Relaxed crystal structures

Pr3Ni6Si2 (Im-3m), relaxed in r2SCAN:
{"group": "Im-3m", "cell": {"a": 8.94}, "sites": [["Pr", "12e", 0.2868, 0, 0], ["Ni", "24h", 0, 0.3289, 0.3289], ["Si", "8c", 0.25, 0.25, 0.25]]}

Pr3Ni6Si2 (Im-3m), relaxed in PBEsol:
{"group": "Im-3m", "cell": {"a": 8.862}, "sites": [["Pr", "12e", 0.2847, 0, 0], ["Ni", "24h", 0, 0.3307, 0.3307], ["Si", "8c", 0.25, 0.25, 0.25]]}

LiNi5Si3 (P63/mcm), relaxed in r2SCAN:
{"group": "P6_3/mcm", "cell": {"a": 6.768, "c": 4.913}, "sites": [["Li", "2b", 0, 0, 0], ["Ni", "4d", "1/3", "2/3", 0], ["Ni", "6g", 0.3181, 0, 0.25], ["Si", "6g", 0.6474, 0, 0.25]]}

LiNi3Si (Cmcm), relaxed in r2SCAN:
{"group": "Cmcm", "cell": {"a": 3.793, "b": 14.277, "c": 3.802}, "sites": [["Li", "4c", 0, 0.1508, 0.25], ["Ni", "4c", 0, 0.5559, 0.25], ["Ni", "4c", 0, 0.7503, 0.25], ["Ni", "4c", 0, 0.9437, 0.25], ["Si", "4c", 0, 0.3507, 0.25]]}
